Relaxed surfaces of Hg2CrO4 (P2/c)

Miller indices refer to the conventional cell with roughly a = 6.3 Å, b = 4.6 Å, c = 8.8 Å, beta = 95.0°. A slab's termination, or an adsorbate's site, needn't be the most stable one. Unless it was free, the lattice is the bulk crystal's, which may come from another functional.

A (102) slab (8 Cr, 16 Hg and 32 O atoms), relaxed in r2SCAN+rVV10:
56
Lattice="4.5368 0 0 0 15.4402 0 0 0 26.9782" pbc="T T F"
O 3.292 2.942 7.121
O 1.245 10.662 7.121
O 1.516 4.94 7.409
O 3.021 12.66 7.409
Hg 4.125 1.195 7.982
Hg 0.411 8.915 7.982
Cr 2.386 3.86 8.193
Cr 2.15 11.58 8.193
Hg 4.299 6.575 8.748
Hg 0.237 14.295 8.748
O 1.441 2.852 9.05
O 3.096 10.573 9.05
O 3.442 4.663 9.254
O 1.095 12.383 9.254
O 1.072 5.637 10.645
O 3.465 13.357 10.645
O 2.946 7.532 10.918
O 1.59 15.252 10.918
Hg 0.162 3.719 11.181
Hg 4.374 11.439 11.181
Cr 2.064 6.452 11.727
Cr 2.473 14.172 11.727
Hg 4.28 1.469 12.277
Hg 0.257 9.189 12.277
O 3.002 5.397 12.507
O 1.535 13.117 12.507
O 1.086 7.245 12.843
O 3.451 14.966 12.843
O 1.086 0.53 14.136
O 3.451 8.25 14.136
O 3.002 2.378 14.471
O 1.535 10.098 14.471
Hg 4.28 6.306 14.702
Hg 0.257 14.026 14.702
Cr 2.064 1.323 15.251
Cr 2.473 9.043 15.251
Hg 0.162 4.056 15.797
Hg 4.374 11.776 15.797
O 2.946 0.243 16.06
O 1.59 7.963 16.06
O 1.072 2.138 16.333
O 3.465 9.858 16.333
O 3.442 3.112 17.724
O 1.095 10.832 17.724
O 1.441 4.923 17.928
O 3.096 12.643 17.928
Hg 4.299 1.2 18.23
Hg 0.237 8.92 18.23
Cr 2.386 3.915 18.786
Cr 2.15 11.635 18.786
Hg 4.125 6.58 18.996
Hg 0.411 14.3 18.996
O 1.516 2.835 19.57
O 3.021 10.555 19.57
O 3.292 4.833 19.857
O 1.245 12.553 19.857

A (102) slab (12 Cr, 24 Hg and 48 O atoms), relaxed in r2SCAN+rVV10 with the first 28 atoms held:
84
Lattice="4.5368 0 0 0 15.4402 0 0 0 33.9821" pbc="T T F"
O 1.09 0.516 14.144
O 3.447 8.236 14.144
O 2.989 2.389 14.444
O 1.547 10.109 14.444
Hg 4.308 6.318 14.723
Hg 0.229 14.038 14.723
Cr 2.079 1.323 15.24
Cr 2.458 9.043 15.24
Hg 0.229 4.049 15.757
Hg 4.308 11.769 15.757
O 2.989 0.258 16.036
O 1.547 7.978 16.036
O 1.09 2.13 16.336
O 3.447 9.85 16.336
O 3.447 3.108 17.646
O 1.09 10.828 17.646
O 1.547 4.98 17.946
O 2.989 12.7 17.946
Hg 4.308 1.189 18.225
Hg 0.229 8.91 18.225
Cr 2.458 3.915 18.742
Cr 2.079 11.635 18.742
Hg 4.308 6.64 19.259
Hg 0.229 14.36 19.259
O 1.547 2.849 19.538
O 2.989 10.57 19.538
O 3.447 4.722 19.838
O 1.09 12.442 19.838
O 3.299 2.939 7.125
O 1.238 10.659 7.125
O 1.523 4.937 7.412
O 3.014 12.657 7.412
Hg 4.131 1.191 7.982
Hg 0.406 8.911 7.982
Cr 2.392 3.856 8.196
Cr 2.145 11.576 8.196
Hg 4.301 6.569 8.75
Hg 0.236 14.29 8.75
O 1.444 2.848 9.051
O 3.093 10.568 9.051
O 3.447 4.657 9.26
O 1.09 12.378 9.26
O 1.08 5.637 10.649
O 3.457 13.357 10.649
O 2.96 7.527 10.923
O 1.577 15.247 10.923
Hg 0.173 3.721 11.187
Hg 4.364 11.441 11.187
Cr 2.071 6.452 11.733
Cr 2.466 14.172 11.733
Hg 4.291 1.462 12.265
Hg 0.246 9.182 12.265
O 3.002 5.395 12.518
O 1.535 13.116 12.518
O 1.089 7.251 12.841
O 3.448 14.971 12.841
O 1.089 5.707 21.141
O 3.448 13.427 21.141
O 3.002 7.563 21.464
O 1.535 15.283 21.464
Hg 0.246 3.776 21.717
Hg 4.291 11.496 21.717
Cr 2.071 6.506 22.25
Cr 2.466 14.226 22.25
Hg 4.364 1.517 22.795
Hg 0.173 9.238 22.795
O 2.96 5.431 23.059
O 1.577 13.151 23.059
O 1.08 7.321 23.334
O 3.457 15.041 23.334
O 1.09 0.581 24.722
O 3.447 8.301 24.722
O 3.093 2.391 24.931
O 1.444 10.111 24.931
Hg 4.301 6.389 25.232
Hg 0.236 14.109 25.232
Cr 2.145 1.382 25.786
Cr 2.392 9.102 25.786
Hg 0.406 4.047 26
Hg 4.131 11.768 26
O 3.014 0.301 26.57
O 1.523 8.021 26.57
O 1.238 2.299 26.857
O 3.299 10.019 26.857
